Relaxed structures: CaMg5As4

In CaMg5As4, every Mg atom was replaced by Cu, Zn or Cd. Each began in the structure of CaMg5As4, and the atoms and the lattice relaxed within its symmetry.

CaMg5As4 (P-3m1), relaxed in r2SCAN (VASP):
{"group": "P-3m1", "cell": {"a": 4.301, "c": 13.85}, "sites": [["As", "2d", "1/3", "2/3", 0.3875], ["As", "2d", "1/3", "2/3", 0.8698], ["Ca", "1a", 0, 0, 0], ["Mg", "1b", 0, 0, 0.5], ["Mg", "2d", "1/3", "2/3", 0.1898], ["Mg", "2d", "1/3", "2/3", 0.6724]]}

CaMg5As4 (P-3m1), relaxed in BLYP (SIESTA):
{"group": "P-3m1", "cell": {"a": 4.382, "c": 14.155}, "sites": [["As", "2d", "1/3", "2/3", 0.3854], ["As", "2d", "1/3", "2/3", 0.871], ["Ca", "1a", 0, 0, 0], ["Mg", "1b", 0, 0, 0.5], ["Mg", "2d", "1/3", "2/3", 0.1885], ["Mg", "2d", "1/3", "2/3", 0.674]]}

CaCu5As4 (P-3m1), unstable to distortion according to a learned potential, relaxed in PBEsol (VASP):
{"group": "P-3m1", "cell": {"a": 4.118, "c": 11.566}, "sites": [["As", "2d", "1/3", "2/3", 0.3966], ["As", "2d", "1/3", "2/3", 0.8417], ["Ca", "1a", 0, 0, 0], ["Cu", "1b", 0, 0, 0.5], ["Cu", "2d", "1/3", "2/3", 0.1796], ["Cu", "2d", "1/3", "2/3", 0.6335]]}

CaCu5As4 (P-3m1), unstable to distortion according to a learned potential, relaxed in BLYP (SIESTA):
{"group": "P-3m1", "cell": {"a": 4.272, "c": 11.959}, "sites": [["As", "2d", "1/3", "2/3", 0.3957], ["As", "2d", "1/3", "2/3", 0.8433], ["Ca", "1a", 0, 0, 0], ["Cu", "1b", 0, 0, 0.5], ["Cu", "2d", "1/3", "2/3", 0.1757], ["Cu", "2d", "1/3", "2/3", 0.6347]]}

CaZn5As4 (P-3m1), unstable to distortion according to a learned potential, relaxed in PBEsol (VASP):
{"group": "P-3m1", "cell": {"a": 4.052, "c": 13.509}, "sites": [["As", "2d", "1/3", "2/3", 0.3922], ["As", "2d", "1/3", "2/3", 0.8666], ["Ca", "1a", 0, 0, 0], ["Zn", "1b", 0, 0, 0.5], ["Zn", "2d", "1/3", "2/3", 0.1986], ["Zn", "2d", "1/3", "2/3", 0.6772]]}

CaZn5As4 (P-3m1), unstable to distortion according to a learned potential, relaxed in BLYP (SIESTA):
{"group": "P-3m1", "cell": {"a": 4.185, "c": 13.886}, "sites": [["As", "2d", "1/3", "2/3", 0.3871], ["As", "2d", "1/3", "2/3", 0.8682], ["Ca", "1a", 0, 0, 0], ["Zn", "1b", 0, 0, 0.5], ["Zn", "2d", "1/3", "2/3", 0.1954], ["Zn", "2d", "1/3", "2/3", 0.6784]]}

CaCd5As4 (P-3m1), unstable to distortion according to a learned potential, relaxed in PBEsol (VASP):
{"group": "P-3m1", "cell": {"a": 4.346, "c": 14.133}, "sites": [["As", "2d", "1/3", "2/3", 0.3918], ["As", "2d", "1/3", "2/3", 0.8821], ["Ca", "1a", 0, 0, 0], ["Cd", "1b", 0, 0, 0.5], ["Cd", "2d", "1/3", "2/3", 0.1889], ["Cd", "2d", "1/3", "2/3", 0.6818]]}

CaCd5As4 (P-3m1), unstable to distortion according to a learned potential, relaxed in BLYP (SIESTA):
{"group": "P-3m1", "cell": {"a": 4.487, "c": 14.659}, "sites": [["As", "2d", "1/3", "2/3", 0.3877], ["As", "2d", "1/3", "2/3", 0.8831], ["Ca", "1a", 0, 0, 0], ["Cd", "1b", 0, 0, 0.5], ["Cd", "2d", "1/3", "2/3", 0.186], ["Cd", "2d", "1/3", "2/3", 0.682]]}

CaCd5As4 (P-3m1), held on the lattice of CaMg5As4, relaxed in r2SCAN (VASP):
{"group": "P-3m1", "cell": {"a": 4.301, "c": 13.851}, "sites": [["As", "2d", "1/3", "2/3", 0.3917], ["As", "2d", "1/3", "2/3", 0.8834], ["Ca", "1a", 0, 0, 0], ["Cd", "1b", 0, 0, 0.5], ["Cd", "2d", "1/3", "2/3", 0.1876], ["Cd", "2d", "1/3", "2/3", 0.6819]]}

CaCd5As4 (P-3m1), held on the lattice of CaMg5As4, relaxed in PBEsol (VASP):
{"group": "P-3m1", "cell": {"a": 4.3, "c": 13.724}, "sites": [["As", "2d", "1/3", "2/3", 0.3935], ["As", "2d", "1/3", "2/3", 0.8848], ["Ca", "1a", 0, 0, 0], ["Cd", "1b", 0, 0, 0.5], ["Cd", "2d", "1/3", "2/3", 0.1881], ["Cd", "2d", "1/3", "2/3", 0.6821]]}

CaCd5As4 (P-3m1), held on the lattice of CaMg5As4, relaxed in BLYP (SIESTA):
{"group": "P-3m1", "cell": {"a": 4.382, "c": 14.151}, "sites": [["As", "2d", "1/3", "2/3", 0.3908], ["As", "2d", "1/3", "2/3", 0.8856], ["Ca", "1a", 0, 0, 0], ["Cd", "1b", 0, 0, 0.5], ["Cd", "2d", "1/3", "2/3", 0.1864], ["Cd", "2d", "1/3", "2/3", 0.6825]]}
